Relaxed structures: P-3m1 SnS2(0001) on I41/amd TiO2(101)

5 cells of SnS2(0001) on 3 of TiO2(101), with [11-20] along [010]; the film is strained by +3.3% and −3.2% in the plane and +0.3% along its normal. The learned potential PET-MAD placed the film on the substrate, for up to three pairs of terminations. DFT then relaxed up to 6 Å on each side of the interface, with the rest of the substrate held and the rest of the film rigid, and the same atoms of each slab alone.

The interface (72 O, 40 S, 20 Sn and 36 Ti atoms), relaxed in r2SCAN+rVV10:
168
Lattice="3.7853 0 0 -1.8927 15.3624 0 0 0 57.6" pbc="T T F"
O -0.004 0.949 7.208
O 1.888 6.07 7.208
O -0.004 11.191 7.208
O 1.89 3.062 7.841
O -0.002 8.183 7.841
O 1.89 13.304 7.841
Ti -0.004 2.561 8.062
Ti 1.889 7.681 8.062
Ti -0.004 12.802 8.062
O -0.003 4.516 8.612
Ti 1.884 4.893 8.63
O 1.89 9.636 8.612
Ti -0.009 10.013 8.63
O -0.003 14.757 8.612
Ti 1.884 15.134 8.63
O -0.002 1.625 9.571
O 1.891 6.746 9.571
O -0.002 11.867 9.571
O 1.891 4.502 10.669
O -0.001 9.622 10.669
O 1.891 14.743 10.669
Ti 0.004 1.137 11.466
Ti 1.897 6.258 11.466
Ti 0.004 11.379 11.466
O 1.893 1.54 11.592
O 0 6.661 11.592
O 1.893 11.782 11.592
O 0 3.019 12.148
O 1.893 8.139 12.148
O 0 13.26 12.148
Ti 1.893 3.386 12.293
Ti 0 8.506 12.293
Ti 1.893 13.627 12.293
O 0 0.108 13.027
O 1.893 5.229 13.027
O 0 10.35 13.027
O 1.893 3.053 14.198
O 0 8.174 14.198
O 1.893 13.295 14.198
Ti 1.893 4.897 14.931
Ti 0 10.018 14.931
Ti 1.893 15.138 14.931
O 1.893 0.143 15.077
O 0 5.264 15.077
O 1.893 10.384 15.077
O 0 1.62 15.665
O 1.893 6.74 15.665
O 0 11.861 15.665
Ti 1.893 1.986 15.811
Ti 0 7.107 15.811
Ti 1.893 12.228 15.811
O 1.893 3.83 16.544
O 0 8.951 16.544
O 1.893 14.072 16.544
O 1.893 1.654 17.715
O 0 6.775 17.715
O 1.893 11.896 17.715
Ti 1.893 3.498 18.449
Ti 0 8.618 18.449
Ti 1.893 13.739 18.449
O 0 3.865 18.595
O 1.893 8.985 18.595
O 0 14.106 18.595
O 0 0.221 19.182
O 1.893 5.341 19.182
O 0 10.462 19.182
Ti 1.893 0.588 19.328
Ti 0 5.708 19.328
Ti 1.893 10.829 19.328
O 1.893 2.431 20.061
O 0 7.552 20.061
O 1.893 12.673 20.061
O 1.893 0.255 21.233
O 0 5.376 21.233
O 1.893 10.496 21.233
Ti 1.893 2.099 21.966
Ti 0 7.219 21.966
Ti 1.893 12.34 21.966
O 0 2.454 22.088
O 1.893 7.577 22.093
O 0.001 12.695 22.095
O 1.893 3.936 22.674
O 0.001 9.057 22.683
O 1.893 14.18 22.669
Ti 0 4.338 22.794
Ti 1.894 9.464 22.803
Ti 0.002 14.586 22.792
O 1.894 0.988 23.593
O 0.001 6.103 23.582
O 1.894 11.223 23.593
O 0.001 3.856 24.692
O 1.893 8.98 24.707
O 0 14.113 24.682
Ti 1.893 0.627 25.616
Ti 0.002 5.766 25.59
O 1.894 6.134 25.614
Ti 1.894 10.848 25.612
O 0.001 1.008 25.662
O 0.001 11.218 25.659
Ti 0.001 2.972 26.235
Ti 1.894 8.066 26.243
Ti 0.001 13.183 26.194
O 1.894 2.45 26.436
O 0.002 7.564 26.427
O 1.893 12.681 26.369
O 0.002 4.611 27.029
O 0.001 14.79 27.036
O 1.896 9.685 27.064
S 1.902 6.624 29.44
S 0.012 9.76 29.571
S 0.012 3.397 29.716
S 1.909 12.803 29.724
S 1.908 0.478 29.818
Sn 0.011 5.593 30.917
Sn 1.906 8.687 30.961
Sn 0.015 11.737 31.159
Sn 1.905 2.51 31.275
Sn 1.908 14.819 31.257
S 0.013 7.636 32.395
S 1.904 4.696 32.484
S 1.908 10.665 32.565
S 0.012 1.514 32.749
S 0.015 13.758 32.686
S 1.906 0.524 35.628
S 0.013 3.597 35.628
S 1.906 6.669 35.628
S 0.014 9.742 35.628
S 1.906 12.814 35.628
Sn 1.904 2.578 37.095
Sn 0.011 5.651 37.095
Sn 1.904 8.723 37.095
Sn 0.011 11.796 37.095
Sn 1.904 14.868 37.095
S 0.011 1.557 38.559
S 1.903 4.63 38.559
S 0.011 7.702 38.559
S 1.903 10.775 38.559
S 0.011 13.847 38.559
S 1.906 0.524 41.572
S 0.013 3.597 41.572
S 1.906 6.669 41.572
S 0.014 9.742 41.572
S 1.906 12.814 41.572
Sn 1.904 2.578 43.039
Sn 0.011 5.651 43.039
Sn 1.904 8.723 43.039
Sn 0.011 11.796 43.039
Sn 1.904 14.868 43.039
S 0.011 1.557 44.503
S 1.903 4.63 44.503
S 0.011 7.702 44.503
S 1.903 10.775 44.503
S 0.011 13.847 44.503
S 1.906 0.604 47.504
S 0.013 3.677 47.504
S 1.906 6.749 47.504
S 0.013 9.822 47.504
S 1.906 12.894 47.504
Sn 1.906 2.659 48.969
Sn 0.013 5.732 48.969
Sn 1.906 8.804 48.969
Sn 0.013 11.877 48.969
Sn 1.906 14.949 48.969
S 0.012 1.639 50.432
S 1.904 4.712 50.432
S 0.012 7.784 50.432
S 1.904 10.857 50.432
S 0.012 13.929 50.432

The strained slab of P-3m1 SnS2(0001) alone (40 S and 20 Sn atoms), relaxed in r2SCAN+rVV10:
60
Lattice="3.7853 0 0 -1.8927 15.3624 0 0 0 34.56" pbc="T T F"
S 1.911 0.509 6.918
S 0.018 3.582 6.917
S 1.912 6.656 6.917
S 0.02 9.728 6.917
S 1.913 12.801 6.916
Sn 1.911 2.564 8.38
Sn 0.02 5.637 8.38
Sn 1.913 8.709 8.381
Sn 0.02 11.782 8.381
Sn 1.911 14.854 8.381
S 0.016 1.545 9.844
S 1.91 4.618 9.843
S 0.019 7.69 9.843
S 1.91 10.763 9.843
S 0.016 13.835 9.845
S 1.909 0.59 12.839
S 0.017 3.662 12.839
S 1.909 6.734 12.839
S 0.017 9.807 12.839
S 1.909 12.879 12.839
Sn 1.907 2.643 14.306
Sn 0.015 5.716 14.306
Sn 1.907 8.788 14.306
Sn 0.015 11.861 14.306
Sn 1.907 14.933 14.306
S 0.014 1.623 15.77
S 1.907 4.695 15.77
S 0.014 7.768 15.77
S 1.907 10.84 15.77
S 0.014 13.912 15.77
S 1.909 0.59 18.783
S 0.017 3.662 18.783
S 1.909 6.734 18.783
S 0.017 9.807 18.783
S 1.909 12.879 18.783
Sn 1.907 2.643 20.25
Sn 0.015 5.716 20.25
Sn 1.907 8.788 20.25
Sn 0.015 11.861 20.25
Sn 1.907 14.933 20.25
S 0.014 1.623 21.714
S 1.907 4.695 21.714
S 0.014 7.768 21.714
S 1.907 10.84 21.714
S 0.014 13.912 21.714
S 1.909 0.669 24.716
S 0.016 3.742 24.716
S 1.909 6.814 24.716
S 0.016 9.887 24.716
S 1.909 12.959 24.716
Sn 1.909 2.725 26.18
Sn 0.016 5.797 26.18
Sn 1.909 8.87 26.18
Sn 0.016 11.942 26.18
Sn 1.909 15.015 26.18
S 0.015 1.704 27.643
S 1.907 4.777 27.643
S 0.015 7.849 27.643
S 1.908 10.922 27.643
S 0.015 13.994 27.643
